Relaxed surfaces of NiIr2 (Immm)

Miller indices refer to the conventional cell with roughly a = 2.7 Å, b = 3.7 Å, c = 7.9 Å. A slab's termination, or an adsorbate's site, needn't be the most stable one. Unless it was free, the lattice is the bulk crystal's, which may come from another functional.

A (013) slab (8 Ir and 4 Ni atoms), relaxed in r2SCAN:
12
Lattice="2.7029 0 0 1.3514 6.7815 0 0 0 20.7397" pbc="T T F"
Ir 2.703 1.525 7.245
Ir 1.351 3.761 7.215
Ni 2.703 6.018 7.198
Ni 1.351 2.242 9.334
Ir 2.703 4.523 9.321
Ir 1.351 6.767 9.281
Ir 2.703 2.964 11.419
Ni 1.351 5.244 11.406
Ir 1.351 0.719 11.459
Ni 2.703 1.468 13.542
Ir 1.351 3.726 13.524
Ir 2.703 5.961 13.495

A (013) slab with O added as an adsorbate (24 Ir, 12 Ni and 1 O atoms), relaxed in r2SCAN with the first 18 atoms held:
37
Lattice="4.0543 6.7815 0 -4.0543 6.7815 0 0 0 20.7397" pbc="T T F"
Ni -2.703 6.018 5.948
Ni 0 6.018 5.948
Ni 2.703 6.018 5.948
Ir 0 1.525 5.995
Ir -1.351 3.761 5.965
Ir 1.351 3.761 5.965
Ir -1.351 8.306 5.995
Ir 1.351 8.306 5.995
Ir 0 10.542 5.965
Ir -1.351 6.767 8.031
Ir 1.351 6.767 8.031
Ir 0 13.548 8.031
Ir -2.703 4.523 8.071
Ir 0 4.523 8.071
Ir 2.703 4.523 8.071
Ni -2.703 9.023 8.084
Ni 0 9.023 8.084
Ni 2.703 9.023 8.084
Ni -1.349 5.239 10.149
Ni -0.002 12.02 10.149
Ir 0.011 2.967 10.155
Ni 1.351 5.214 10.191
Ir -2.703 7.5 10.199
Ir -0.013 7.497 10.226
Ir 2.716 7.497 10.226
Ir -1.363 9.749 10.155
Ir 1.351 9.727 10.167
Ir -2.703 5.94 12.232
Ir 0.007 5.939 12.237
Ir 2.696 5.939 12.237
Ir -1.395 3.724 12.26
Ni 1.351 8.229 12.286
Ir 0.043 10.505 12.26
Ni -0.029 1.423 12.378
Ir 1.351 3.753 12.381
Ni -1.322 8.205 12.378
O -2.703 8.895 13.412

A (013) slab with O added as an adsorbate (24 Ir, 12 Ni and 1 O atoms), relaxed in r2SCAN with the first 18 atoms held:
37
Lattice="4.0543 6.7815 0 -4.0543 6.7815 0 0 0 20.7397" pbc="T T F"
Ni -2.703 6.018 5.948
Ni 0 6.018 5.948
Ni 2.703 6.018 5.948
Ir 0 1.525 5.995
Ir -1.351 3.761 5.965
Ir 1.351 3.761 5.965
Ir -1.351 8.306 5.995
Ir 1.351 8.306 5.995
Ir 0 10.542 5.965
Ir -1.351 6.767 8.031
Ir 1.351 6.767 8.031
Ir 0 13.548 8.031
Ir -2.703 4.523 8.071
Ir 0 4.523 8.071
Ir 2.703 4.523 8.071
Ni -2.703 9.023 8.084
Ni 0 9.023 8.084
Ni 2.703 9.023 8.084
Ir 0 2.964 10.186
Ni -1.357 5.261 10.171
Ni 1.357 5.261 10.171
Ir -2.701 7.493 10.193
Ir 0 7.515 10.205
Ir 2.701 7.493 10.193
Ir -1.352 9.762 10.168
Ir 1.352 9.762 10.168
Ni 0 12.046 10.161
Ir -1.366 3.763 12.264
Ir 1.366 3.763 12.264
Ir -2.629 6.002 12.341
Ir 0 5.979 12.251
Ir 2.629 6.002 12.341
Ni -1.324 8.305 12.28
Ni 1.324 8.305 12.28
Ir 0 10.479 12.272
Ni 0 1.516 12.379
O 0 0 13.487

A (013) slab with O added as an adsorbate (24 Ir, 12 Ni and 1 O atoms), relaxed in r2SCAN with the first 18 atoms held:
37
Lattice="4.0543 6.7815 0 -4.0543 6.7815 0 0 0 20.7397" pbc="T T F"
Ni -2.703 6.018 5.948
Ni 0 6.018 5.948
Ni 2.703 6.018 5.948
Ir 0 1.525 5.995
Ir -1.351 3.761 5.965
Ir 1.351 3.761 5.965
Ir -1.351 8.306 5.995
Ir 1.351 8.306 5.995
Ir 0 10.542 5.965
Ir -1.351 6.767 8.031
Ir 1.351 6.767 8.031
Ir 0 13.548 8.031
Ir -2.703 4.523 8.071
Ir 0 4.523 8.071
Ir 2.703 4.523 8.071
Ni -2.703 9.023 8.084
Ni 0 9.023 8.084
Ni 2.703 9.023 8.084
Ir 0 2.965 10.134
Ni 0 12.018 10.141
Ni -1.347 5.222 10.165
Ni 1.347 5.222 10.165
Ir -2.71 7.49 10.219
Ir 0 7.493 10.185
Ir 2.71 7.49 10.219
Ir -1.378 9.744 10.181
Ir 1.378 9.744 10.181
Ir -2.69 5.934 12.234
Ir 2.69 5.934 12.234
Ir 0 5.992 12.225
Ni -1.314 8.203 12.285
Ni 1.314 8.203 12.285
Ir 0 10.508 12.27
Ni 0 1.441 12.355
Ir -1.419 3.703 12.379
Ir 1.419 3.703 12.379
O 0 2.916 13.534
